Relaxed structures from a DFT study of C on Si's site near the interface of SiO2 on the polar faces of 4H-SiC

They can include metastable forms and reference structures, such as a clean host or a free molecule. Learned potentials proposed many of the starting structures, and made any amorphous part.

A periodic cell (C183H16O126Si239, charge +2), relaxed in HSE06:
564
Lattice="10.6704 11.089 0 -11.524 11.089 0 -0.8096 0.6209 25.9901" pbc="T T T"
O -1.879 16.768 0.396
C 4.12 4.67 0.497
C 3.665 15.714 0.512
C 6.198 6.994 0.568
C -7.918 7.621 0.649
C 3.182 7.626 0.596
C 8.16 8.992 0.579
C -6.564 12.74 0.646
C 0.992 5.294 0.718
C -4.933 6.861 0.702
C -2.816 9.029 0.7
C 7.547 12.139 0.722
C 4.518 12.735 0.651
C -4.409 15.045 0.736
C 1.905 2.376 0.758
C -1.064 3.038 0.799
C -4.041 3.889 0.775
C -1.895 6.064 0.804
C 0.195 8.28 0.799
C -5.784 9.819 0.786
C 5.288 9.853 0.765
C -8.782 10.549 0.761
C 2.323 10.555 0.756
C -0.658 11.188 0.763
C 10.401 11.152 0.765
C -3.546 12.138 0.755
C 1.497 13.444 0.775
C -1.446 14.083 0.823
C 0.655 16.331 0.775
C -0.287 19.319 0.768
C -4.077 18.81 1.02
Si 2.773 5.858 1.164
Si 7.002 10.362 1.246
Si -7.871 13.999 1.233
Si 3.226 13.986 1.248
Si 2.4 16.929 1.201
Si -5.334 5.126 1.296
Si -3.231 7.317 1.349
Si -6.204 8.088 1.343
Si 4.854 8.134 1.302
Si 1.902 8.815 1.333
Si -4.055 10.32 1.282
Si -4.9 13.288 1.35
Si 6.181 13.272 1.35
Si -2.693 15.341 1.332
Si -5.715 16.288 1.26
Si 1.467 19.894 1.346
Si 0.625 3.575 1.388
Si -2.339 4.315 1.393
Si -0.209 6.577 1.437
Si -1.105 9.485 1.373
Si -7.052 11.046 1.363
Si 4.024 11.066 1.363
Si -10.067 11.737 1.381
Si 1.046 11.733 1.388
Si 0.244 14.62 1.434
Si -0.563 17.603 1.369
Si -1.593 20.529 1.357
Si -1.865 12.408 1.521
Si 9.212 12.443 1.502
C -3.64 18.409 2.158
C 2.775 5.844 3.115
C 2.35 16.923 3.136
C -3.21 7.317 3.23
C -6.208 8.071 3.22
C 4.905 8.072 3.196
C 1.921 8.798 3.221
C -4.052 10.312 3.193
C 7.046 10.298 3.177
C -7.054 11.038 3.236
C 4.045 11.036 3.24
C 6.184 13.236 3.233
C -4.911 13.256 3.226
C -7.886 13.995 3.154
C 3.213 13.982 3.17
C -2.74 15.471 3.197
C -5.748 16.228 3.172
C 5.317 16.197 3.195
C -0.664 17.627 3.218
C 1.476 19.886 3.224
C -1.536 20.575 3.246
C 0.635 3.605 3.262
C -2.346 4.352 3.262
C -0.205 6.566 3.287
C -1.085 9.515 3.255
C 1.056 11.746 3.264
C -10.051 11.752 3.254
C -1.902 12.464 3.343
C 9.186 12.463 3.333
C 0.222 14.677 3.289
C -3.628 18.417 3.489
Si 2.353 4.128 3.82
Si 4.464 6.347 3.821
Si 1.511 7.068 3.85
Si -4.493 8.569 3.84
Si -6.202 14.484 3.833
Si 4.901 14.474 3.849
Si 1.945 15.204 3.841
Si 4.046 17.429 3.835
Si 1.094 18.149 3.831
Si 0.219 1.895 3.923
Si -0.639 4.841 3.893
Si -3.644 5.592 3.856
Si -1.504 7.798 3.887
Si 6.549 8.626 3.92
Si -7.48 9.305 3.863
Si 3.611 9.309 3.862
Si 0.63 10.015 3.881
Si -2.36 10.736 3.908
Si 8.731 10.744 3.906
Si -5.342 11.518 3.858
Si 5.751 11.523 3.862
Si -8.329 12.269 3.853
Si 2.77 12.265 3.865
Si -0.195 12.963 3.94
Si -3.202 13.708 3.872
Si 7.885 13.719 3.893
Si -1.043 15.909 3.898
Si -4.064 16.593 3.918
Si 0.197 21.115 3.874
Si -1.835 18.886 3.966
C 2.354 4.126 5.726
C -3.646 5.594 5.742
C 4.468 6.346 5.722
C 1.505 7.071 5.74
C -4.5 8.566 5.732
C -5.345 11.51 5.744
C 5.753 11.506 5.75
C -8.333 12.263 5.75
C -3.211 13.73 5.749
C -6.202 14.476 5.729
C 4.898 14.468 5.743
C 1.931 15.21 5.739
C 4.037 17.432 5.729
C 1.066 18.153 5.725
C 0.208 1.895 5.791
C -0.645 4.847 5.766
C -1.504 7.805 5.765
C 6.582 8.581 5.782
C -7.486 9.303 5.751
C 3.615 9.301 5.753
C 0.63 10.024 5.771
C 8.729 10.747 5.78
C -2.365 10.751 5.779
C 2.767 12.259 5.76
C -0.214 12.979 5.801
C 7.88 13.718 5.767
C -1.069 15.936 5.764
C -4.069 16.67 5.77
C -1.912 18.892 5.805
C 0.197 21.117 5.763
Si 0.649 3.629 6.381
Si -2.36 4.36 6.373
Si 2.77 5.843 6.383
Si -0.207 6.576 6.37
Si -3.224 7.326 6.362
Si -6.204 8.067 6.372
Si 4.878 8.068 6.395
Si 1.914 8.794 6.39
Si -1.078 9.526 6.401
Si -4.075 10.276 6.397
Si 7.02 10.292 6.423
Si -7.053 11.027 6.387
Si 4.046 11.024 6.394
Si 1.067 11.749 6.41
Si -10.034 11.759 6.402
Si -1.934 12.478 6.386
Si 9.161 12.485 6.389
Si -4.93 13.229 6.37
Si 6.169 13.228 6.381
Si -7.905 13.982 6.383
Si 3.201 13.977 6.394
Si 0.231 14.708 6.388
Si -2.775 15.439 6.392
Si -5.798 16.196 6.374
Si 5.315 16.199 6.364
Si 2.349 16.929 6.383
Si -0.621 17.654 6.395
Si -3.654 18.42 6.385
Si 1.486 19.885 6.383
Si -1.5 20.631 6.419
C -2.359 4.357 8.245
C -5.364 5.113 8.24
C -0.205 6.581 8.24
C -3.23 7.333 8.232
C -4.935 13.218 8.247
C -5.793 16.201 8.244
C -3.656 18.422 8.243
C 0.653 3.627 8.253
C 2.767 5.841 8.275
C -6.205 8.066 8.26
C 4.887 8.063 8.275
C -9.186 8.794 8.268
C 1.914 8.796 8.275
C -1.08 9.534 8.277
C -4.079 10.281 8.281
C 7.021 10.286 8.299
C -7.056 11.021 8.277
C 4.042 11.02 8.284
C -10.038 11.758 8.286
C 1.06 11.757 8.29
C -1.943 12.481 8.25
C 9.157 12.479 8.255
C 6.162 13.215 8.258
C -7.903 13.975 8.277
C 3.195 13.973 8.284
C 0.226 14.716 8.256
C -2.782 15.444 8.252
C 2.338 16.932 8.273
C -0.628 17.666 8.253
C -1.506 20.626 8.289
Si -1.05 3.106 8.849
Si -1.928 6.115 8.823
Si -4.527 14.945 8.838
Si 6.571 14.947 8.836
Si -2.353 17.203 8.834
Si 1.058 5.345 8.911
Si -4.927 6.832 8.888
Si -7.901 7.566 8.916
Si 3.19 7.564 8.924
Si 0.203 8.299 8.9
Si -2.796 9.046 8.902
Si -5.784 9.784 8.921
Si 5.312 9.786 8.932
Si -8.759 10.522 8.913
Si 2.338 10.52 8.917
Si -11.754 11.27 8.915
Si -0.658 11.264 8.906
Si -3.645 12.007 8.914
Si 7.455 12.012 8.927
Si -6.635 12.741 8.937
Si 4.464 12.74 8.944
Si -9.607 13.49 8.924
Si 1.492 13.487 8.927
Si -1.474 14.19 8.854
Si -7.488 15.695 8.922
Si 3.615 15.697 8.918
Si 0.638 16.431 8.919
Si -5.358 17.92 8.898
Si -0.22 19.39 8.907
Si -3.222 20.139 8.915
C -1.04 3.092 10.705
C -1.931 6.12 10.666
C -1.467 14.181 10.706
C -4.538 14.936 10.681
C 6.559 14.937 10.681
C -2.358 17.209 10.673
C 1.055 5.341 10.814
C -4.929 6.831 10.779
C -7.901 7.567 10.815
C 3.195 7.566 10.821
C 0.197 8.294 10.784
C -2.8 9.045 10.79
C -5.787 9.784 10.82
C 5.312 9.784 10.828
C -8.767 10.523 10.797
C 2.331 10.523 10.799
C -11.762 11.275 10.799
C -0.666 11.274 10.791
C -3.644 12.012 10.818
C 7.455 12.014 10.829
C -9.612 13.497 10.825
C 1.485 13.498 10.824
C -7.483 15.696 10.822
C 3.615 15.698 10.818
C 0.63 16.43 10.818
C -5.355 17.918 10.786
C -0.229 19.383 10.789
C -3.226 20.134 10.8
C -6.641 12.739 10.861
C 4.457 12.739 10.866
Si -2.362 4.354 11.09
Si -2.789 15.441 11.093
Si -5.323 5.094 11.387
Si -0.255 6.56 11.394
Si -3.212 7.299 11.385
Si -9.197 8.799 11.418
Si 1.897 8.798 11.418
Si -1.082 9.542 11.39
Si -4.076 10.28 11.436
Si 7.021 10.282 11.447
Si -10.048 11.764 11.41
Si 1.047 11.764 11.403
Si -5.751 16.18 11.391
Si -0.681 17.649 11.4
Si -3.64 18.387 11.393
Si -1.508 20.632 11.398
Si -1.507 1.427 11.459
Si 0.606 3.62 11.457
Si 2.766 5.841 11.455
Si -6.194 8.061 11.464
Si 4.902 8.06 11.468
Si -7.074 10.998 11.481
Si 4.023 10.998 11.482
Si -1.936 12.513 11.451
Si -4.916 13.252 11.45
Si 6.181 13.255 11.454
Si -7.921 13.987 11.503
Si 3.177 13.991 11.5
Si 0.181 14.709 11.457
Si 2.342 16.932 11.454
C -2.357 4.336 12.811
C -2.785 15.426 12.813
C -5.28 5.083 13.264
C -0.286 6.53 13.291
C -3.196 7.268 13.275
C -9.22 8.795 13.288
C 1.876 8.795 13.286
C -1.082 9.557 13.255
C -4.079 10.28 13.321
C 7.016 10.282 13.333
C -10.048 11.764 13.264
C 1.047 11.767 13.255
C -5.707 16.168 13.266
C -0.713 17.619 13.294
C -3.624 18.356 13.283
C -1.51 20.645 13.262
C -1.515 1.451 13.429
C 0.563 3.623 13.405
C 2.784 5.857 13.354
C -6.179 8.056 13.402
C 4.918 8.054 13.404
C -7.08 10.98 13.402
C 4.016 10.98 13.398
C -1.943 12.541 13.418
C -4.904 13.267 13.377
C 6.193 13.269 13.381
C 0.136 14.715 13.401
C 2.357 16.947 13.353
C -7.943 14.007 13.464
C 3.155 14.012 13.457
Si -0.904 4.791 13.84
Si -3.458 5.436 13.787
Si -1.502 7.814 13.84
Si -1.331 15.88 13.841
Si -3.886 16.523 13.791
Si -1.929 18.902 13.846
Si -2.742 2.882 13.872
Si -6.544 6.298 13.919
Si 4.553 6.297 13.921
Si 1.419 7.071 13.89
Si -10.482 10.043 13.881
Si 0.615 10.046 13.875
Si -2.369 10.774 13.921
Si 8.728 10.774 13.932
Si -3.169 13.968 13.87
Si 0.994 18.16 13.891
Si 0.223 1.87 13.994
Si 2.243 4.195 14.04
Si -4.433 8.526 13.955
Si 6.662 8.526 13.962
Si -7.545 9.215 14.034
Si 3.551 9.214 14.03
Si -5.357 11.518 13.963
Si 5.735 11.523 13.969
Si -8.368 12.232 13.972
Si 2.731 12.237 13.955
Si -0.206 12.963 13.981
Si -6.177 14.502 13.961
Si 4.92 14.507 13.959
Si 1.816 15.286 14.038
C -2.377 4.408 15.127
C -2.803 15.492 15.129
H 1.258 7.143 15.336
H 0.832 18.233 15.337
O -6.317 6.162 15.546
O 4.789 6.16 15.547
O -1.558 7.947 15.468
O -10.438 10.204 15.524
O 0.661 10.219 15.517
O -2.363 10.516 15.55
O -1.988 19.03 15.475
O -4.104 8.563 15.582
O 6.989 8.561 15.591
O 3.315 8.935 15.643
O 8.734 10.508 15.56
O -5.469 11.539 15.577
O 5.602 11.55 15.582
O -8.587 12.103 15.602
O 2.514 12.12 15.582
O -0.012 12.753 15.638
O -6.015 14.719 15.589
O 5.077 14.724 15.587
O 0.419 1.649 15.653
O 1.979 4.486 15.651
O -7.786 8.943 15.65
O 1.55 15.575 15.652
Si -2.609 9.006 16.117
Si -3.039 20.088 16.127
H -2.393 4.45 16.212
Si -10.014 11.618 16.227
Si 1.087 11.641 16.203
H -2.82 15.533 16.214
Si -6.351 16.001 16.517
Si 4.74 16.004 16.517
H -0.728 1.766 17.072
Si 2.384 5.135 17.088
O 2.425 6.749 17.084
Si -8.044 8.25 17.11
Si 3.049 8.248 17.103
Si -5.314 11.844 17.141
Si 5.735 11.876 17.145
H -1.143 12.874 17.079
Si 1.954 16.227 17.088
O 2.007 17.84 17.077
O -4.09 12.88 17.315
O 6.976 12.889 17.32
O -7.661 15.656 17.395
O 3.431 15.655 17.398
O -4.85 5.289 17.651
O -2.349 8.954 17.685
O -6.649 12.545 17.749
O 4.406 12.616 17.729
O -5.275 16.364 17.66
O -2.783 20.027 17.695
O -6.591 8.207 17.8
O 4.497 8.203 17.802
O -9.929 11.46 17.832
O 1.197 11.512 17.803
O -1.12 1.548 17.926
O -5.035 10.412 17.854
O 5.996 10.445 17.873
O -1.521 12.662 17.941
O 2.04 9.104 18.036
O -9.058 9.077 18.067
O 1.491 4.586 18.32
O 1.048 15.707 18.324
Si -2.937 13.253 18.381
Si 8.147 13.261 18.365
O -2.402 3.79 18.497
Si -5.53 9.078 18.63
Si 5.534 9.095 18.641
O -2.838 14.871 18.551
O -2.158 6.484 18.684
O -2.614 17.571 18.746
Si -2.722 7.986 18.917
Si 1.436 10.326 18.905
Si -3.172 19.082 18.941
O -4.332 8.07 19.019
O 6.743 8.102 19.037
Si -9.652 10.294 18.954
Si -6.996 13.301 19.142
Si 4.083 13.361 19.139
Si -5.235 5.065 19.248
Si -5.689 16.128 19.249
O -8.561 13.678 19.262
O 2.536 13.782 19.349
O -6.079 14.575 19.421
O 5.037 14.605 19.431
Si -2.417 5.085 19.468
Si -2.877 16.166 19.521
Si 1.865 3.699 19.636
O 0.03 10.019 19.625
H -6.283 5.965 19.721
Si 1.395 14.866 19.675
H -6.743 17.028 19.708
O -0.353 21.063 19.749
O -3.373 12.522 19.761
O 7.72 12.566 19.764
O -6.223 9.567 19.992
O 4.824 9.57 20.001
O -3.886 5.254 20.124
O 2.462 10.679 20.126
O 0.507 3.004 20.18
O -8.595 10.642 20.152
O 4.497 12.272 20.249
O 0.05 14.127 20.196
O -4.358 16.327 20.152
O -2.071 8.578 20.258
O -6.591 12.256 20.297
O -2.526 19.689 20.278
O -1.325 4.861 20.632
Si 4.003 10.795 20.631
Si -7.052 10.761 20.663
O -1.808 15.94 20.712
Si -1.027 9.678 20.793
O 2.426 4.636 20.867
O 1.844 15.869 20.907
Si -1.489 20.771 20.858
Si -0.535 3.604 21.276
O -1.87 10.96 21.306
O 9.205 10.993 21.312
Si -2.883 12.222 21.258
Si 8.215 12.276 21.259
Si -1.001 14.667 21.312
O -1.584 2.475 21.733
O 1.061 6.691 21.746
O -2.04 13.525 21.741
O -0.24 9.01 22.046
O 0.282 17.721 21.994
Si 1.644 5.234 22.156
O -6.612 10.668 22.224
O 4.424 10.747 22.195
O -4.201 11.991 22.19
O 6.882 12.054 22.182
O -0.851 20.092 22.197
Si 1.081 16.333 22.265
O 0.396 4.219 22.477
O -0.091 15.223 22.561
Si 0.197 7.633 22.733
Si 5.574 11.549 23.007
Si -0.426 18.769 22.984
Si -5.494 11.507 23.051
O -1.116 6.791 23.21
O 2.525 5.483 23.5
O 2.046 16.604 23.543
O -1.771 18.115 23.747
O -6.295 12.653 23.837
O 4.821 12.656 23.887
O 1.151 7.923 24.021
O -2.259 4.467 24.129
O 0.66 19.063 24.148
O 3.937 8.202 24.179
O 6.106 10.556 24.162
O -7.384 14.793 24.236
O 3.664 14.794 24.211
O -4.747 19.252 24.225
O -1.3 2.047 24.34
O -6.036 5.993 24.308
O -7.178 8.171 24.285
O -4.425 8.246 24.293
O 2.384 10.127 24.332
O -2.396 10.398 24.344
O 8.695 10.41 24.31
O -4.945 10.648 24.298
O 0 11.265 24.334
O -1.763 13.148 24.327
O -2.793 15.647 24.31
O -6.442 17.086 24.264
O -8.693 10.125 24.354
O -11.093 11.229 24.351
O -8.895 12.681 24.39
O 2.203 12.678 24.38
Si -1.492 5.882 24.479
Si -7.839 16.268 24.581
Si 3.236 16.269 24.6
Si 5.327 7.536 24.688
Si 2.446 8.569 24.724
Si 7.304 9.667 24.707
Si -7.434 13.294 24.748
Si -5.783 7.511 24.822
Si -8.655 8.574 24.795
Si -3.788 9.677 24.834
Si 3.651 13.306 24.756
Si -1.938 16.932 24.82
Si -9.59 11.324 24.909
Si 1.5 11.329 24.903
Si -1.464 11.638 24.885
Si 9.637 11.635 24.885
Si -2.278 3.127 25.062
Si -2.723 14.188 25.1
O -0.085 5.664 25.302
O 7.053 13.214 25.344
O -2.525 6.771 25.365
O -4.069 13.232 25.37
O -0.424 16.668 25.36
H -5.231 15.612 25.632
H 1.008 3.011 25.655
H -4.826 4.503 25.671
H -0.638 8.853 25.695
H -6.616 10.447 25.684
H 4.445 10.491 25.662
H 0.59 14.09 25.673
H -1.074 19.951 25.665
